Relaxed surfaces of Rb2Si4O9 (P31m)

Miller indices refer to the conventional cell with roughly a = 13.2 Å, c = 5.0 Å. A slab's termination, or an adsorbate's site, needn't be the most stable one. Unless it was free, the lattice is the bulk crystal's, which may come from another functional.

A (10-10) slab (27 O, 6 Rb and 12 Si atoms), relaxed in r2SCAN+rVV10 with the first 25 atoms held:
45
Lattice="5.0503 0 0 0 13.1579 0 0 0 29.0669" pbc="T T F"
O 0.608 1.264 12.344
O 1.298 9.392 12.319
O 0.229 11.889 12.336
O 3.809 3.149 12.374
O 1.298 3.801 12.379
O 3.127 5.79 12.608
Si 0.215 2.738 12.919
O 3.809 9.713 12.886
Si 2.767 4.327 12.961
Si 0.215 10.39 12.969
Rb 2.371 0 14.533
O 0.229 2.537 14.533
O 2.687 3.93 14.533
Rb 2.524 7.602 14.533
O 0.608 10.629 14.533
Si 0.215 2.738 16.148
Si 2.767 4.327 16.105
Si 0.215 10.39 16.098
O 3.809 9.713 16.181
O 3.127 5.79 16.459
O 0.608 1.264 16.723
O 3.809 3.149 16.693
O 1.298 3.801 16.688
O 1.298 9.392 16.748
O 0.229 11.889 16.731
Rb 0.45 11.041 8.033
O 3.06 12.012 8.506
Si 2.753 12.376 9.992
O 1.24 13.024 10.16
O 3.127 8.42 10.578
O 3.769 0.263 10.768
O 2.726 11.089 10.994
Rb 0.309 6.712 11.178
Si 0.191 0.045 11.367
Si 2.781 9.573 11.553
Si 2.781 9.573 17.514
Si 0.191 0.045 17.7
Rb 0.309 6.712 17.889
O 2.726 11.089 18.072
O 3.769 0.263 18.299
O 3.127 8.42 18.489
O 1.24 13.024 18.907
Si 2.753 12.376 19.075
O 3.06 12.012 20.561
Rb 0.45 11.041 21.034

A (0001) slab (81 O, 18 Rb and 36 Si atoms), relaxed in r2SCAN+rVV10 with the first 51 atoms held:
135
Lattice="13.1579 0 0 -6.5789 11.395 0 0 0 31.051" pbc="T T F"
O 3.766 2.214 13
O 9.357 2.154 13
O 0.035 4.369 13
O 6.614 7.026 13
O -2.813 9.181 13
O 2.778 9.241 13
Rb 0 0 14.073
Rb 5.556 0 14.226
Rb -2.778 4.812 14.226
Rb 3.801 6.583 14.226
O 9.228 0 14.389
O 1.965 3.403 14.389
O -4.614 7.992 14.389
Si 8.831 1.572 14.47
Si 3.525 2.961 14.47
Si 0.802 4.533 14.47
Si 7.381 6.862 14.47
Si -3.054 8.434 14.47
Si 2.252 9.823 14.47
O 7.367 1.925 14.829
O 4.563 4.052 14.829
O 7.807 5.418 14.829
O 1.228 5.977 14.829
O -2.016 7.343 14.829
O 0.788 9.47 14.829
O 3.445 1.647 15.511
O 10.009 2.159 15.511
O -0.296 3.807 15.511
O 6.283 7.588 15.511
O 3.43 9.236 15.511
O -3.134 9.748 15.511
Rb 6.579 3.798 16.81
Rb 0 7.597 16.81
O 10.621 0 16.982
Si 2.767 1.564 16.968
Si 10.419 1.615 16.968
O 1.268 2.197 16.982
Si -0.029 3.179 16.968
Si 6.55 8.216 16.968
O -5.31 9.198 16.982
Si -3.811 9.831 16.968
Si 3.841 9.781 16.968
O 2.528 0 17.36
O -1.264 2.19 17.36
O 5.315 9.205 17.36
O 3.766 2.214 18.051
O 9.357 2.154 18.051
O 0.035 4.369 18.051
O 6.614 7.026 18.051
O -2.813 9.181 18.051
O 2.778 9.241 18.051
Rb 2.847 6.579 7.823
O 4.145 2.428 8.148
Rb -0.963 11.371 8.13
Rb 9.846 4.708 8.222
O 0.482 5.127 8.238
O 7.363 6.115 8.331
O -2.256 8.891 8.281
O 8.371 2.285 8.358
O 1.731 9.071 8.383
O 3.431 11.361 8.55
O 1.345 2.408 8.639
O -5.076 8.871 8.616
Rb 6.418 11.287 8.952
Si 2.958 2.585 9.136
Si 9.052 1.189 9.227
Si 0.97 3.974 9.166
Si 7.725 7.331 9.23
Si -3.496 8.776 9.207
Si 2.446 10.164 9.233
Rb 6.249 3.818 9.289
Rb -0.291 7.498 9.591
O 2.568 4.134 9.7
O -3.867 7.267 9.877
O 1.498 11.387 9.912
O 9.965 1.908 10.413
O -0.078 3.789 10.435
O 6.596 7.584 10.417
O 3.355 9.451 10.417
O 3.212 1.617 10.459
O -3.349 9.842 10.469
Si 10.406 1.578 11.925
Si -0.017 3.183 11.923
Si 6.586 8.196 11.904
Si 3.826 9.792 11.914
Si 2.713 1.55 11.982
Si -3.863 9.864 11.988
O 1.197 2.122 12.073
O 7.779 9.286 12.074
O 4.161 11.382 12.064
O 11.824 2.295 12.233
O 5.248 9.066 12.177
O 2.546 0.01 12.469
Rb 13.012 0 18.532
O 8.568 0 19.318
Si 8.556 1.627 19.419
Rb 10.17 4.646 19.446
Rb 3.592 6.749 19.446
Si 1.977 9.768 19.419
Rb 5.587 0 19.501
Si 3.569 2.923 19.522
Si -3.01 8.472 19.522
O 7.15 2.273 19.573
O 1.771 2.795 19.633
Si 0.631 4.206 19.597
Si 7.21 7.189 19.597
O -4.808 8.6 19.633
O 0.571 9.122 19.573
O 4.33 4.227 19.756
O -2.249 7.167 19.756
O 1.364 5.468 20.07
O 7.943 5.927 20.071
O -0.53 3.458 20.452
O 6.049 7.937 20.452
O 1.625 0 20.575
O 9.614 2.027 20.645
O 3.035 9.368 20.645
O 11.436 0 20.711
O 3.55 1.771 20.756
O -3.029 9.623 20.756
Si 1.932 1.586 20.912
Si -4.647 9.808 20.912
Si 10.615 1.183 21.587
Si 4.036 10.211 21.587
Rb 6.457 4.358 21.751
Rb -0.122 7.036 21.751
O 1.017 2.12 22.077
Si -0.336 3.179 22.117
Si 6.243 8.216 22.117
O 7.596 9.274 22.077
O 11.569 2.151 22.416
O 4.99 9.243 22.416
O 9.861 0 22.467
O -0.201 4.471 22.927
O 6.378 6.923 22.927

A (0001) slab (108 O, 24 Rb and 48 Si atoms), relaxed in r2SCAN+rVV10 with the first 51 atoms held:
180
Lattice="13.1579 0 0 -6.5789 11.395 0 0 0 36.1014" pbc="T T F"
O 3.445 1.647 15.511
O 10.009 2.159 15.511
O -0.296 3.807 15.511
O 6.283 7.588 15.511
O 3.43 9.236 15.511
O -3.134 9.748 15.511
Rb 6.579 3.798 16.81
Rb 0 7.597 16.81
O 10.621 0 16.982
Si 2.767 1.564 16.968
Si 10.419 1.615 16.968
O 1.268 2.197 16.982
Si -0.029 3.179 16.968
Si 6.55 8.216 16.968
O -5.31 9.198 16.982
Si -3.811 9.831 16.968
Si 3.841 9.781 16.968
O 2.528 0 17.36
O -1.264 2.19 17.36
O 5.315 9.205 17.36
O 3.766 2.214 18.051
O 9.357 2.154 18.051
O 0.035 4.369 18.051
O 6.614 7.026 18.051
O -2.813 9.181 18.051
O 2.778 9.241 18.051
Rb 0 0 19.124
Rb 5.556 0 19.276
Rb -2.778 4.812 19.276
Rb 3.801 6.583 19.276
O 9.228 0 19.439
O 1.965 3.403 19.439
O -4.614 7.992 19.439
Si 8.831 1.572 19.52
Si 3.525 2.961 19.52
Si 0.802 4.533 19.52
Si 7.381 6.862 19.52
Si -3.054 8.434 19.52
Si 2.252 9.823 19.52
O 7.367 1.925 19.88
O 4.563 4.052 19.88
O 7.807 5.418 19.88
O 1.228 5.977 19.88
O -2.016 7.343 19.88
O 0.788 9.47 19.88
O 3.445 1.647 20.561
O 10.009 2.159 20.561
O -0.296 3.807 20.561
O 6.283 7.588 20.561
O 3.43 9.236 20.561
O -3.134 9.748 20.561
Rb 2.567 6.501 7.743
O 4.035 2.454 8.196
Rb 5.589 0.022 8.347
O 0.244 5.046 8.311
Rb 9.977 4.631 8.49
O 7.472 6.04 8.522
O -2.175 8.903 8.465
O 8.333 2.247 8.556
O -5.013 8.808 8.641
O 1.72 8.981 8.595
O 3.374 11.309 8.569
O 1.231 2.367 8.705
Rb 6.373 11.161 9.057
Si 2.845 2.594 9.184
Si 0.813 3.921 9.229
Si 9.071 1.131 9.348
Rb 6.197 3.812 9.319
Si -3.468 8.794 9.317
Si 7.788 7.313 9.354
Si 2.478 10.11 9.356
O 2.415 4.144 9.723
Rb -0.316 7.459 9.866
O -3.827 7.316 10.059
O 1.568 11.327 10.099
O 3.128 1.647 10.517
O 10.105 1.806 10.468
O -0.189 3.722 10.529
O 6.626 7.656 10.49
O 3.518 9.475 10.477
O -3.448 9.933 10.523
Si 10.441 1.533 12.02
Si -0.051 3.194 12.042
Si 6.613 8.181 12.011
Si 3.879 9.775 12.013
Si 2.682 1.588 12.057
Si -3.894 9.902 12.065
O 1.143 2.104 12.181
O 7.735 9.353 12.199
O 4.283 11.353 12.202
O 11.771 2.364 12.445
O 5.224 8.945 12.37
O 2.607 0.048 12.584
O 9.266 2.058 12.988
O 3.748 2.344 13
O 0.091 4.453 13.035
O 6.732 6.938 13.026
O -2.831 9.123 12.994
O 2.715 9.278 13.007
Rb 5.556 0.009 14.153
Rb 13.15 0.008 14.175
Rb 10.377 4.805 14.183
Rb 3.818 6.588 14.174
Si 8.793 1.554 14.508
Si 3.536 3.008 14.516
O 1.974 3.439 14.455
Si 0.828 4.58 14.526
Si 7.425 6.823 14.535
O -4.589 7.967 14.456
Si -3.032 8.409 14.493
Si 2.216 9.822 14.504
O 2.63 11.386 14.457
O -2.009 7.326 14.906
O 0.768 9.496 14.937
O 7.352 1.888 14.957
O 4.541 4.089 14.973
O 7.874 5.426 15.02
O 1.279 5.986 14.984
Rb 6.576 3.778 21.752
Rb -0.002 7.617 21.753
Si 2.777 1.548 22.008
Si 10.367 1.615 22.027
O 1.244 2.09 21.979
Si -0.033 3.108 21.974
Si 6.546 8.287 21.973
O -5.335 9.305 21.979
Si -3.802 9.847 22.008
Si 3.789 9.78 22.027
O 10.55 0 22.077
O 11.855 2.186 22.376
O 5.276 9.209 22.375
O 2.63 0 22.458
O 9.347 2.127 23.153
O 3.718 2.218 23.152
O 0.181 4.181 23.151
O 6.76 7.215 23.151
O -2.861 9.177 23.152
O 2.768 9.268 23.153
Rb 13.001 0 23.633
O 8.541 0 24.45
Si 8.544 1.627 24.53
Si 1.965 9.768 24.53
Rb 5.581 0 24.614
Si 3.566 2.896 24.636
Rb 10.154 4.66 24.62
Rb 3.576 6.735 24.62
Si -3.013 8.499 24.636
O 7.142 2.285 24.672
Si 0.66 4.122 24.714
Si 7.239 7.273 24.714
O 0.563 9.11 24.671
O 1.779 2.735 24.766
O -4.8 8.66 24.766
O 4.313 4.208 24.871
O -2.266 7.187 24.871
O 1.351 5.41 25.184
O 7.93 5.985 25.184
O -0.527 3.401 25.56
O 6.052 7.994 25.56
O 1.617 0 25.718
O 9.608 2.033 25.75
O 3.029 9.362 25.75
O 11.421 0 25.809
O 3.569 1.751 25.883
O -3.01 9.645 25.883
Si 1.949 1.574 26.06
Si -4.629 9.822 26.06
Si 10.607 1.182 26.69
Si 4.028 10.213 26.69
Rb 6.448 4.381 26.831
Rb -0.131 7.014 26.831
O 1.036 2.125 27.221
Si -0.338 3.161 27.231
Si 6.24 8.234 27.231
O 7.615 9.27 27.221
O 11.568 2.13 27.533
O 4.989 9.265 27.533
O 9.844 0 27.564
O -0.23 4.466 28.024
O 6.349 6.929 28.024
